Relaxed crystal structures

MgPtSi (P213), relaxed in r2SCAN:
{"group": "P2_13", "cell": {"a": 6.058}, "sites": [["Mg", "4a", 0.2965, 0.2965, 0.2965], ["Pt", "4a", 0.041, 0.041, 0.041], ["Si", "4a", 0.7083, 0.7083, 0.7083]]}

CaPtSi (I41md), relaxed in r2SCAN:
{"group": "I4_1md", "cell": {"a": 4.293, "c": 13.518}, "sites": [["Ca", "4a", 0, 0, 0], ["Pt", "4a", 0, 0, 0.5903], ["Si", "4a", 0, 0, 0.4169]]}

CaPtGe (I41md), relaxed in r2SCAN:
{"group": "I4_1md", "cell": {"a": 4.353, "c": 13.885}, "sites": [["Ca", "4a", 0, 0, 0], ["Pt", "4a", 0, 0, 0.5908], ["Ge", "4a", 0, 0, 0.4172]]}

CaPtGe (I41md), relaxed in PBEsol:
{"group": "I4_1md", "cell": {"a": 4.32, "c": 13.875}, "sites": [["Ca", "4a", 0, 0, 0], ["Pt", "4a", 0, 0, 0.5902], ["Ge", "4a", 0, 0, 0.4171]]}

SrPtGe (I41md), relaxed in r2SCAN:
{"group": "I4_1md", "cell": {"a": 4.482, "c": 14.186}, "sites": [["Sr", "4a", 0, 0, 0], ["Pt", "4a", 0, 0, 0.5896], ["Ge", "4a", 0, 0, 0.417]]}

CaPtGe (P-6m2), relaxed in PBEsol:
{"group": "P-6m2", "cell": {"a": 4.291, "c": 3.82}, "sites": [["Ca", "1a", 0, 0, 0], ["Pt", "1d", "1/3", "2/3", 0.5], ["Ge", "1f", "2/3", "1/3", 0.5]]}

SrPtGe (P-6m2), relaxed in r2SCAN:
{"group": "P-6m2", "cell": {"a": 4.263, "c": 4.598}, "sites": [["Sr", "1a", 0, 0, 0], ["Pt", "1d", "1/3", "2/3", 0.5], ["Ge", "1f", "2/3", "1/3", 0.5]]}

CaPtGe (P63/mmc), relaxed in PBEsol:
{"group": "P6_3/mmc", "cell": {"a": 4.335, "c": 7.35}, "sites": [["Ca", "2a", 0, 0, 0], ["Pt", "2c", "1/3", "2/3", 0.25], ["Ge", "2d", "1/3", "2/3", 0.75]]}

CaPtSi (P-6m2), relaxed in PBEsol:
{"group": "P-6m2", "cell": {"a": 4.078, "c": 4.277}, "sites": [["Ca", "1a", 0, 0, 0], ["Pt", "1d", "1/3", "2/3", 0.5], ["Si", "1f", "2/3", "1/3", 0.5]]}

CaPtSi (I41md), relaxed in PBEsol:
{"group": "I4_1md", "cell": {"a": 4.261, "c": 13.489}, "sites": [["Ca", "4a", 0, 0, 0], ["Pt", "4a", 0, 0, 0.5898], ["Si", "4a", 0, 0, 0.4166]]}
